Relaxed structures: Hf2Ti3Rh

One point defect at a time was put into Hf2Ti3Rh: Ti vacancy; Hf-on-Rh antisite; Ti-on-Hf antisite. The perfect cell has 24 atoms. Its lattice was held, and the atoms relaxed.

Hf2Ti3Rh (R-3m), relaxed in PBEsol:
{"group": "R-3m", "cell": {"a": 5.48, "c": 12.058}, "sites": [["Hf", "6c", 0, 0, 0.3755], ["Rh", "3a", 0, 0, 0], ["Ti", "9d", 0, 0.5, 0.5]]}

A neutral Ti vacancy in Hf2Ti3Rh (R-3m), 24-atom cell, relaxed in PBEsol:
{"group": "C2/m", "cell": {"a": 10.23, "b": 10.96, "c": 7.497, "beta": 95.79}, "sites": [["Hf", "4i", 0.1279, 0.5, 0.3785], ["Hf", "4i", 0.1281, 0, 0.372], ["Hf", "8j", 0.1277, 0.2445, 0.126], ["Rh", "4h", 0, 0.2552, 0.5], ["Rh", "4i", 0.2477, 0.5, 0.0099], ["Ti", "2a", 0, 0, 0], ["Ti", "4f", 0.25, 0.25, 0.5], ["Ti", "8j", 0.1195, 0.3774, 0.7666], ["Ti", "8j", 0.1227, 0.1276, 0.7479]]}

A neutral Hf-on-Rh antisite in Hf2Ti3Rh (R-3m), 24-atom cell, relaxed in PBEsol:
24
Lattice="-5.4802 3.164 -4.0192 5.4802 3.164 -4.0192 0 -6.328 -4.0192" pbc="T T T"
Ti -1.449 0.732 -9.901
Ti 1.398 0.729 -9.795
Hf -2.648 -1.574 -8.561
Hf 2.679 -1.599 -8.541
Hf -0.026 3.076 -8.538
Rh -0.017 -3.113 -8.069
Rh 2.761 1.604 -7.988
Hf -0.035 -0.051 -7.5
Ti -2.78 -0.043 -6.067
Ti 2.712 -0.029 -6.053
Ti -0.007 4.751 -6.119
Ti -1.38 -2.404 -5.997
Ti 1.338 -2.428 -5.973
Ti -4.119 2.323 -6.033
Ti -1.385 2.352 -6
Ti 1.349 2.364 -6.005
Ti 4.087 2.362 -5.96
Hf -0.02 -0.046 -4.54
Hf 0.113 -5.805 -3.992
Rh 2.71 -1.58 -3.994
Hf -0.035 -2.971 -3.451
Hf -2.743 1.541 -3.501
Hf 2.684 1.526 -3.504
Ti -0.048 1.568 -2.271

A neutral Ti-on-Hf antisite in Hf2Ti3Rh (R-3m), 24-atom cell, relaxed in PBEsol:
{"group": "R3m", "cell": {"a": 10.96, "c": 12.058}, "sites": [["Hf", "3a", 0, 0, 0.3777], ["Hf", "9b", 0.0001, 0.5001, 0.6243], ["Hf", "9b", 0.0011, 0.5005, 0.3751], ["Rh", "3a", 0, 0, 0.9994], ["Rh", "9b", 0.0006, 0.5003, 0.0004], ["Ti", "3a", 0, 0, 0.6241], ["Ti", "9b", 0.0834, 0.1668, 0.1669], ["Ti", "9b", 0.1661, 0.083, 0.8309], ["Ti", "18c", 0.085, 0.4183, 0.1677]]}
